Relaxed structures from a DFT study of these cases:
- the reaction Hf(OCH3)* + F* + CH3OH(g) → Hf(OCH3)2* + HF(g) at a top Hf atom (originally bonded to already come out onto the surface, 6.3 Å from its site, and has 6 F) on fluorinated monoclinic HfO2(-111), with 18.3 F per nm²
- the reaction Hf(OCH3)2* + 2 F* → Hf vacancy + HfF2(OCH3)2(g) at a top Hf atom (originally bonded to already come out onto the surface, 6.3 Å from its site, and has 6 F) on fluorinated monoclinic HfO2(-111), with 18.3 F per nm²
- the reaction Hf* + 4 F* → Hf vacancy + HfF4(g) at a top Hf atom (originally bonded to already come out onto the surface, 6.3 Å from its site, and has 6 F) on fluorinated monoclinic HfO2(-111), with 18.3 F per nm²
- the reaction Hf* + 4 F* + 2 CH3OH(g) → Hf vacancy + HfF2(OCH3)2(g) + 2 HF(g) at a top Hf atom (originally bonded to already come out onto the surface, 6.3 Å from its site, and has 6 F) on fluorinated monoclinic HfO2(-111), with 18.3 F per nm²
- the reaction Hf(OCH3)* + F* + Si(CH3)3(OCH3)(g) → Hf(OCH3)2* + SiF(CH3)3(g) at a top Hf atom (originally bonded to already come out onto the surface, 6.3 Å from its site, and has 6 F) on fluorinated monoclinic HfO2(-111), with 18.3 F per nm²
- the reaction Hf* + 4 F* + 2 Si(CH3)3(OCH3)(g) → Hf vacancy + HfF2(OCH3)2(g) + 2 SiF(CH3)3(g) at a top Hf atom (originally bonded to already come out onto the surface, 6.3 Å from its site, and has 6 F) on fluorinated monoclinic HfO2(-111), with 18.3 F per nm²
- a top Hf atom (originally bonded to already come out onto the surface, 6.3 Å from its site, and has 6 F) carrying 1 OCH3 (the surface has 1 F fewer) on fluorinated monoclinic HfO2(-111), with 18.3 F per nm²
- a top Hf atom (originally bonded to already come out onto the surface, 6.3 Å from its site, and has 6 F) carrying 2 OCH3 (the surface has 2 F fewer) on fluorinated monoclinic HfO2(-111), with 18.3 F per nm²

They can include metastable forms and reference structures, such as a clean host or a free molecule. Learned potentials proposed many of the starting structures, and made any amorphous part.

A slab (C2F46H6Hf36O50), relaxed in r2SCAN+rVV10 with the first 48 atoms held:
140
Lattice="11.8704 0 0 -4.9449 11.0328 0 0 0 30" pbc="T T F"
F 9.338 1.95 6.002
F 3.736 5.632 6
F -1.868 9.308 6
F 6.496 1.331 6.55
F 0.893 5.012 6.549
F 7.156 8.689 6.55
F 2.478 2.904 6.79
F 8.741 6.584 6.793
F 3.136 10.257 6.793
F -0.059 2.375 6.91
F 6.208 6.051 6.912
F 0.603 9.726 6.913
F 7.902 3.656 7.112
F 2.297 7.333 7.113
F -3.308 11.009 7.113
F 10.588 0.273 7.436
F 4.982 3.952 7.436
F -0.624 7.63 7.437
O 4.238 0.622 7.831
Hf 9.644 2.478 7.787
O -1.368 4.301 7.831
Hf 4.039 6.155 7.787
O 4.898 7.978 7.832
Hf -1.566 9.832 7.787
Hf 6.326 0.195 8.047
Hf 0.721 3.875 8.045
Hf 6.986 7.552 8.046
Hf 3.796 2.488 8.232
Hf -1.809 6.166 8.234
Hf 4.457 9.844 8.233
F 8.348 0.873 8.5
F 2.743 4.551 8.499
F -2.862 8.229 8.502
Hf 0.484 0.349 8.714
Hf 6.749 4.027 8.713
Hf 1.143 7.705 8.713
F 1.806 2.053 8.871
O 5.873 2.157 8.941
F 8.072 5.729 8.873
O 0.267 5.835 8.941
F 2.467 9.407 8.875
O 6.533 9.512 8.942
O -0.677 2.062 9.205
O 5.588 5.74 9.205
O -0.017 9.419 9.206
O 8.494 3.226 9.455
O 2.889 6.904 9.455
O -2.716 10.583 9.456
O 3.794 2.901 10.185
O -1.784 6.587 10.174
O 4.477 10.303 10.165
O 6.605 0.186 10.493
O 1.014 3.874 10.524
O 7.263 7.563 10.486
O 0.217 0.274 10.804
O 6.476 3.941 10.817
O 0.88 7.615 10.823
Hf 5.484 1.983 11.113
Hf -0.11 5.65 11.106
Hf 6.154 9.341 11.101
O 4.856 7.784 11.207
O 4.205 0.415 11.252
Hf -0.274 2.306 11.261
O -1.383 4.079 11.269
Hf 5.973 5.997 11.286
Hf 0.377 9.68 11.323
Hf 8.54 3.495 11.517
Hf 2.937 7.172 11.475
Hf -2.674 10.847 11.513
O 9.671 1.69 11.628
O 4.013 5.37 11.556
O -1.563 9.037 11.573
Hf 8.37 0.104 11.735
Hf -2.857 7.478 11.717
Hf 2.795 3.757 11.794
O 8.027 5.547 11.974
O 2.435 9.212 12.036
O 1.739 1.841 12.086
O 7.236 1.894 12.288
O -3.968 9.291 12.302
O 1.631 5.603 12.356
O 5.084 10.161 12.638
O 4.479 2.844 12.687
O -1.187 6.459 12.664
O 5.994 6.341 13.312
F -0.164 2.687 13.353
O 0.462 10.025 13.381
O 8.702 3.675 13.587
O 3.261 7.351 13.581
O -2.272 10.996 13.595
O -3.216 7.374 13.834
O 8.036 0.019 13.94
O 2.401 3.691 13.931
F 0.693 7.471 14.03
Hf 7.659 5.394 14.067
Hf 2.147 9.124 14.146
O 0.176 0.138 14.222
Hf 1.469 1.677 14.232
Hf 7.681 2.115 14.453
O 6.446 3.797 14.538
Hf 2.099 5.738 14.451
F 6.241 8.761 14.484
Hf -3.542 9.396 14.548
F 5.637 1.351 14.64
Hf -1.3 6.927 14.628
Hf 5.18 10.771 14.626
F 0.013 5.068 14.66
F 9.753 1.692 14.769
Hf 4.501 3.412 14.772
O 4.038 5.353 14.946
Hf 4.949 7.135 15.048
O -1.483 8.862 14.986
Hf -0.687 10.736 15.088
F 3.322 1.726 15.218
F 3.983 9.118 15.243
F 9.27 5.522 15.378
F 6.709 6.237 15.696
F 2.293 7.381 15.747
F 1.144 9.781 15.756
F -2.85 10.866 15.878
O 0.696 2.528 16.018
F 8.006 8.548 16.237
F 7.655 1.843 16.327
F 1.862 4.91 16.337
F 5.633 10.604 16.48
O -0.523 6.431 16.565
F 4.69 3.224 16.653
Hf -0.107 4.369 16.812
F 4.397 0.045 16.95
F 10.051 3.563 16.904
F 4.796 7.309 16.916
H 0.357 0.826 17.204
C 0.808 1.811 17.289
H 0.148 8.146 17.528
H 1.852 1.753 17.591
H -1.615 7.854 17.639
C -0.627 7.392 17.658
H 0.241 2.343 18.068
F 0.265 4.618 18.641
H -0.481 6.872 18.602

A slab (C2F46H6Hf36O50), relaxed in r2SCAN+rVV10 with the first 48 atoms held:
140
Lattice="11.8704 0 0 -4.9449 11.0328 0 0 0 30" pbc="T T F"
F 9.338 1.95 6.002
F 3.736 5.632 6
F -1.868 9.308 6
F 6.496 1.331 6.55
F 0.893 5.012 6.549
F 7.156 8.689 6.55
F 2.478 2.904 6.79
F 8.741 6.584 6.793
F 3.136 10.257 6.793
F -0.059 2.375 6.91
F 6.208 6.051 6.912
F 0.603 9.726 6.913
F 7.902 3.656 7.112
F 2.297 7.333 7.113
F -3.308 11.009 7.113
F 10.588 0.273 7.436
F 4.982 3.952 7.436
F -0.624 7.63 7.437
O 4.238 0.622 7.831
Hf 9.644 2.478 7.787
O -1.368 4.301 7.831
Hf 4.039 6.155 7.787
O 4.898 7.978 7.832
Hf -1.566 9.832 7.787
Hf 6.326 0.195 8.047
Hf 0.721 3.875 8.045
Hf 6.986 7.552 8.046
Hf 3.796 2.488 8.232
Hf -1.809 6.166 8.234
Hf 4.457 9.844 8.233
F 8.348 0.873 8.5
F 2.743 4.551 8.499
F -2.862 8.229 8.502
Hf 0.484 0.349 8.714
Hf 6.749 4.027 8.713
Hf 1.143 7.705 8.713
F 1.806 2.053 8.871
O 5.873 2.157 8.941
F 8.072 5.729 8.873
O 0.267 5.835 8.941
F 2.467 9.407 8.875
O 6.533 9.512 8.942
O -0.677 2.062 9.205
O 5.588 5.74 9.205
O -0.017 9.419 9.206
O 8.494 3.226 9.455
O 2.889 6.904 9.455
O -2.716 10.583 9.456
O 3.794 2.901 10.183
O -1.785 6.59 10.177
O 4.48 10.303 10.167
O 6.605 0.185 10.493
O 1.014 3.873 10.526
O 7.267 7.566 10.491
O 0.22 0.273 10.805
O 6.477 3.943 10.816
O 0.881 7.618 10.823
Hf 5.482 1.981 11.11
Hf -0.111 5.654 11.109
Hf 6.156 9.343 11.108
O 4.856 7.787 11.203
O 4.204 0.413 11.252
Hf -0.278 2.307 11.253
O -1.384 4.081 11.262
Hf 5.976 6.002 11.287
Hf 0.38 9.681 11.327
Hf 8.54 3.498 11.512
Hf 2.937 7.175 11.476
Hf -2.671 10.836 11.511
O 9.668 1.692 11.623
O 4.017 5.373 11.558
O -1.561 9.036 11.573
Hf 8.375 0.101 11.734
Hf -2.854 7.477 11.729
Hf 2.798 3.766 11.788
O 8.029 5.548 11.976
O 2.437 9.215 12.036
O 1.742 1.833 12.087
O 7.236 1.893 12.282
O -3.964 9.29 12.317
O 1.632 5.607 12.353
O 5.089 10.164 12.645
O 4.476 2.841 12.681
O -1.185 6.463 12.671
F -0.175 2.676 13.331
O 6.006 6.363 13.31
O 0.461 10.024 13.384
O 8.704 3.672 13.581
O 3.26 7.357 13.582
O -2.267 11.005 13.602
O 8.038 0.023 13.939
O 2.399 3.686 13.912
O -3.21 7.368 13.852
F 0.695 7.473 14.045
Hf 7.663 5.395 14.067
Hf 2.147 9.127 14.147
O 0.181 0.15 14.236
Hf 1.482 1.677 14.191
Hf 7.668 2.116 14.424
O 6.439 3.798 14.497
Hf 2.093 5.734 14.456
F 6.247 8.775 14.518
F 5.615 1.351 14.623
Hf -1.296 6.921 14.645
Hf -3.539 9.399 14.578
Hf 5.183 10.786 14.644
F 0.006 5.085 14.656
F 9.74 1.709 14.792
Hf 4.496 3.41 14.768
O 4.043 5.351 14.93
Hf 4.945 7.136 15.043
O -1.477 8.862 14.997
Hf -0.691 10.739 15.109
F 3.291 1.748 15.249
F 3.983 9.125 15.244
F 9.287 5.479 15.381
F 6.705 6.219 15.697
F 2.308 7.364 15.756
F 1.144 9.775 15.761
F 0.613 2.612 15.857
F -2.844 10.858 15.904
F 7.616 1.851 16.305
F 1.881 4.854 16.297
F 8.027 8.516 16.25
F 5.602 10.655 16.5
F 4.778 3.224 16.635
O -0.528 6.427 16.588
Hf -0.122 4.358 16.836
F 4.807 7.313 16.913
F 4.429 0.068 16.958
O 10.124 3.579 17.367
H 0.104 8.12 17.612
C -0.66 7.349 17.707
H -1.655 7.795 17.698
H 9.26 1.911 18.205
H 8.298 3.396 18.295
C 9.306 2.988 18.362
F 0.559 4.479 18.582
H -0.51 6.803 18.637
H 9.73 3.203 19.346

A slab (C2F46H6Hf36O50), relaxed in r2SCAN+rVV10 with the first 48 atoms held:
140
Lattice="11.8704 0 0 -4.9449 11.0328 0 0 0 30" pbc="T T F"
F 9.338 1.95 6.002
F 3.736 5.632 6
F -1.868 9.308 6
F 6.496 1.331 6.55
F 0.893 5.012 6.549
F 7.156 8.689 6.55
F 2.478 2.904 6.79
F 8.741 6.584 6.793
F 3.136 10.257 6.793
F -0.059 2.375 6.91
F 6.208 6.051 6.912
F 0.603 9.726 6.913
F 7.902 3.656 7.112
F 2.297 7.333 7.113
F -3.308 11.009 7.113
F 10.588 0.273 7.436
F 4.982 3.952 7.436
F -0.624 7.63 7.437
O 4.238 0.622 7.831
Hf 9.644 2.478 7.787
O -1.368 4.301 7.831
Hf 4.039 6.155 7.787
O 4.898 7.978 7.832
Hf -1.566 9.832 7.787
Hf 6.326 0.195 8.047
Hf 0.721 3.875 8.045
Hf 6.986 7.552 8.046
Hf 3.796 2.488 8.232
Hf -1.809 6.166 8.234
Hf 4.457 9.844 8.233
F 8.348 0.873 8.5
F 2.743 4.551 8.499
F -2.862 8.229 8.502
Hf 0.484 0.349 8.714
Hf 6.749 4.027 8.713
Hf 1.143 7.705 8.713
F 1.806 2.053 8.871
O 5.873 2.157 8.941
F 8.072 5.729 8.873
O 0.267 5.835 8.941
F 2.467 9.407 8.875
O 6.533 9.512 8.942
O -0.677 2.062 9.205
O 5.588 5.74 9.205
O -0.017 9.419 9.206
O 8.494 3.226 9.455
O 2.889 6.904 9.455
O -2.716 10.583 9.456
O 3.796 2.9 10.184
O -1.785 6.587 10.176
O 4.478 10.305 10.165
O 6.607 0.186 10.494
O 1.015 3.872 10.529
O 7.263 7.563 10.487
O 0.219 0.274 10.804
O 6.477 3.942 10.817
O 0.88 7.617 10.822
Hf 5.486 1.982 11.113
Hf -0.113 5.653 11.11
Hf 6.154 9.342 11.104
O 4.855 7.784 11.204
O 4.206 0.414 11.252
Hf -0.276 2.306 11.258
O -1.384 4.081 11.265
Hf 5.974 6 11.287
Hf 0.379 9.681 11.323
Hf 8.539 3.498 11.519
Hf 2.936 7.175 11.475
Hf -2.672 10.836 11.508
O 9.67 1.692 11.625
O 4.013 5.372 11.557
O -1.56 9.035 11.569
Hf 8.373 0.104 11.735
Hf -2.858 7.479 11.723
Hf 2.799 3.762 11.791
O 8.026 5.55 11.977
O 2.433 9.214 12.036
O 1.749 1.829 12.087
O 7.238 1.895 12.291
O -3.966 9.289 12.303
O 1.631 5.609 12.354
O 5.078 10.154 12.639
O 4.484 2.845 12.686
O -1.187 6.468 12.671
F -0.158 2.688 13.332
O 5.993 6.347 13.313
O 0.46 10.026 13.384
O 8.702 3.682 13.586
O 3.256 7.357 13.585
O -2.261 10.988 13.594
O -3.213 7.381 13.841
O 8.035 0.019 13.941
O 2.403 3.686 13.916
F 0.691 7.481 14.047
Hf 7.658 5.398 14.07
Hf 2.149 9.132 14.145
O 0.171 0.147 14.179
Hf 1.484 1.66 14.196
Hf 2.091 5.733 14.447
Hf 7.683 2.118 14.453
O 6.448 3.799 14.537
F 6.244 8.763 14.496
F 5.632 1.353 14.643
F 0.004 5.093 14.644
Hf -1.301 6.932 14.64
Hf -3.549 9.405 14.568
Hf 5.184 10.778 14.632
F 9.755 1.697 14.746
Hf 4.501 3.413 14.77
O 4.034 5.352 14.941
Hf 4.941 7.136 15.048
O -1.487 8.87 15.009
Hf -0.687 10.74 15.094
F 3.313 1.736 15.223
F 3.98 9.121 15.254
F 9.264 5.531 15.385
F 6.702 6.238 15.698
F 2.295 7.353 15.762
F 1.145 9.782 15.76
F 0.646 2.591 15.862
F -2.905 10.912 15.872
F 8.023 8.535 16.248
F 7.652 1.816 16.321
F 1.845 4.855 16.304
F 5.676 10.612 16.465
O -0.539 6.408 16.602
F 4.709 3.233 16.651
F 10.031 3.501 16.812
Hf -0.135 4.34 16.804
F 4.788 7.295 16.921
F 4.376 0.025 16.958
H 0.197 8.099 17.563
C -0.598 7.365 17.695
H -1.571 7.858 17.696
O 0.378 4.228 18.591
H -0.459 6.837 18.637
H 2.18 4.761 19.432
C 1.259 4.237 19.695
H 1.494 3.21 19.974
H 0.777 4.737 20.536
